Relaxed structures: In0.6875Ga0.3125As/Al0.5Ga0.5As0.6875Sb0.3125 on In0.25Ga0.75As(001)

Each layer is strained to the substrate's lattice, and an alloy is one quasirandom cell.

Bulk Al0.5Ga0.5As0.6875Sb0.3125, strained in its (001) plane (8 Al, 11 As, 8 Ga and 5 Sb atoms), relaxed in r2SCAN+rVV10:
32
Lattice="8.1459 0 0 0 8.1459 0 0 0 11.7045" pbc="T T T"
Al 4.053 0.004 0.769
Al 0.016 0.107 0.829
Al 0.001 3.967 0.842
Ga 4.068 4.07 0.783
As 2.04 0.034 2.2
As 6.104 0.03 2.198
As 2.039 4.041 2.196
As 6.104 4.04 2.193
Ga 1.964 6.107 3.534
Ga 2.058 2.042 3.637
Al 6.1 2.054 3.649
Ga 6.189 6.089 3.557
As 0.02 2.061 5.033
As 4.063 2.062 5.04
As 0.021 6.084 5.022
Sb 4.061 6.096 5.057
Al 0.012 8.143 6.385
Ga 4.073 0.115 6.482
Ga 0.085 4.071 6.497
Ga 3.981 3.967 6.562
Sb 2.032 0.027 8.045
Sb 6.126 0.039 8.037
As 2.032 4.028 8.042
Sb 6.111 4.038 8.038
Ga 2.123 6.014 9.497
Al 2.03 2.129 9.618
Al 5.99 6.109 9.599
Al 6.121 2.041 9.713
Sb 0.02 6.097 11.042
As 0.025 2.05 11.056
As 4.053 2.049 11.06
As 4.035 6.095 11.061

A superlattice of the two layers (12 Al, 42 As, 18 Ga, 18 In and 6 Sb atoms), relaxed in r2SCAN:
96
Lattice="8.1459 0 0 0 8.1459 0 0 0 36.0016" pbc="T T T"
In 0.002 4.068 0.595
In 0.004 0.011 0.663
Ga 4.068 0.076 0.735
In 4.072 3.981 0.73
As 2.126 0.027 2.212
As 6.02 0.038 2.197
As 6.15 4.046 2.248
As 1.998 4.059 2.259
In 2.08 6.116 3.832
In 6.074 6.117 3.788
In 2.052 2.041 3.878
In 6.095 2.038 3.878
As 8.128 6.126 5.363
As -0.001 2.026 5.456
As 4.075 2.146 5.529
As 4.102 6.015 5.479
Ga 4.095 4.102 7.009
In 8.12 4.11 7.009
In 4.096 8.133 6.987
In 8.116 8.114 7.015
As 2.141 4.175 8.479
As 6.095 0.003 8.644
As 6.001 4.078 8.573
As 2.042 8.05 8.551
Ga 6.064 2.044 10.007
In 2.072 2.051 9.995
Ga 2.078 6.104 9.99
Ga 6.073 6.107 10
As 0.006 6.08 11.322
As 8.046 2.065 11.415
As 4.074 6.185 11.45
As 4.163 1.954 11.546
In 4.091 4.098 13.02
In 8.126 4.1 13.012
Ga 4.096 8.116 12.98
In 8.131 8.12 12.952
As 2.132 8.135 14.448
As 6.021 8.109 14.488
As 2.035 4.078 14.591
As 6.11 4.097 14.629
In 2.071 1.993 16.126
In 6.08 1.994 16.127
In 2.058 6.146 16.15
In 6.096 6.143 16.196
As 0.001 2.004 17.711
As 4.078 2.013 17.796
As 0.015 6.136 17.777
As 4.065 6.127 17.817
Al 8.14 0.023 19.145
Al 0.004 4.047 19.073
Al 4.084 0 19.206
Ga 4.074 4.068 19.16
As 2.013 0.02 20.54
As 6.147 4.047 20.511
As 2.006 4.052 20.508
As 6.139 0.014 20.587
Ga 1.959 6.1 21.879
Ga 6.202 6.069 21.918
Ga 2.022 2.045 21.952
Al 6.13 2.064 21.982
As 4.058 2.071 23.34
As 0.02 2.064 23.393
As 0.028 6.077 23.382
Sb 4.06 6.091 23.398
Al 0.012 8.14 24.733
Ga 4.073 0.13 24.803
Ga 3.98 3.958 24.892
Ga 0.087 4.071 24.851
Sb 2.036 0.029 26.384
Sb 6.121 0.042 26.378
As 2.037 4.023 26.378
Sb 6.106 4.036 26.376
Ga 2.123 6.006 27.829
Al 5.987 6.106 27.937
Al 2.027 2.133 27.956
Al 6.124 2.047 28.055
As 0.028 2.072 29.403
As 4.049 2.058 29.389
Sb 0.022 6.083 29.385
As 4.031 6.086 29.392
Al 4.043 0.005 30.776
Al 0.024 0.111 30.847
Ga 4.066 4.068 30.831
Al 0 3.97 30.929
As 2.046 0.035 32.221
As 6.095 0.036 32.172
As 2.06 4.036 32.279
As 6.081 4.037 32.272
Ga 1.977 6.13 33.588
Ga 6.166 6.141 33.57
Ga 2.086 2.009 33.703
Al 6.069 1.999 33.68
As 8.144 2.017 35
As 8.141 6.132 35.002
As 4.084 1.932 35.144
Sb 4.075 6.19 35.121
